Relaxed structures: SnSb2Te4 on Bi2Te3

In the stack, the two sheets are strained by up to about 3% to share a cell.

The stack (Bi14Sb14Sn7Te49), relaxed in r2SCAN+rVV10:
84
Lattice="11.4981 0 0 -5.7491 9.9577 0 0 0 36.201" pbc="T T F"
Te 0.001 0.001 6.984
Te 7.392 1.424 6.984
Te 3.286 2.844 6.985
Te -0.82 4.269 6.984
Te 6.567 5.689 6.984
Te 2.462 7.113 6.984
Te -1.642 8.532 6.984
Bi 4.925 0.949 8.713
Bi 0.821 2.368 8.712
Bi 8.214 3.792 8.712
Bi 4.11 5.218 8.711
Bi -0.002 6.639 8.707
Bi -4.107 8.063 8.714
Bi 3.287 9.483 8.713
Te 2.467 0.471 10.771
Te 9.858 1.901 10.775
Te 5.748 3.318 10.777
Te 1.644 4.742 10.785
Te -2.466 6.161 10.779
Te 4.923 7.589 10.771
Te 0.822 9.01 10.781
Bi 0.002 0 12.849
Bi 7.395 1.417 12.827
Bi 3.277 2.848 12.836
Bi -0.815 4.271 12.842
Bi 6.571 5.697 12.836
Bi 2.46 7.111 12.845
Bi -1.643 8.528 12.842
Te 4.941 0.932 14.55
Te 0.819 2.365 14.59
Te 8.202 3.815 14.551
Te 4.091 5.203 14.571
Te 0.003 6.641 14.595
Te -4.113 8.064 14.591
Te 3.303 9.492 14.579
Te 0.308 0.165 18.13
Te 1.137 4.441 18.131
Te -2.158 7.28 18.133
Te 1.935 8.7 18.144
Te 4.399 1.612 18.174
Te 8.533 2.988 18.173
Te 5.261 5.876 18.153
Sb 9.349 0.644 19.801
Sb 1.949 2.07 19.798
Sb 6.056 3.492 19.816
Sb -1.327 4.917 19.8
Sb 2.767 6.334 19.797
Sb 6.881 7.757 19.791
Sb -0.508 9.169 19.802
Te 6.879 1.117 21.772
Te -0.517 2.541 21.774
Te 3.596 3.965 21.77
Te 7.706 5.385 21.774
Te 0.311 6.809 21.763
Te 4.418 8.225 21.78
Te -2.974 9.659 21.78
Sn 0.313 0.169 23.666
Sn 4.417 1.59 23.667
Sn 8.524 3.013 23.67
Sn 1.13 4.436 23.676
Sn 5.236 5.864 23.67
Sn -2.158 7.284 23.671
Sn 1.958 8.707 23.671
Te 9.343 0.642 25.569
Te 1.952 2.069 25.568
Te 6.06 3.489 25.571
Te -1.332 4.912 25.568
Te 2.773 6.333 25.568
Te 6.882 7.757 25.568
Te -0.511 9.18 25.569
Sb 6.88 1.12 27.542
Sb -0.51 2.541 27.544
Sb 3.597 3.963 27.543
Sb 7.7 5.384 27.543
Sb 0.309 6.809 27.544
Sb 4.416 8.232 27.545
Sb -2.974 9.653 27.544
Te 0.31 0.169 29.189
Te 4.415 1.593 29.189
Te 8.523 3.015 29.189
Te 1.13 4.438 29.188
Te 5.238 5.86 29.189
Te -2.154 7.283 29.188
Te 1.953 8.704 29.188
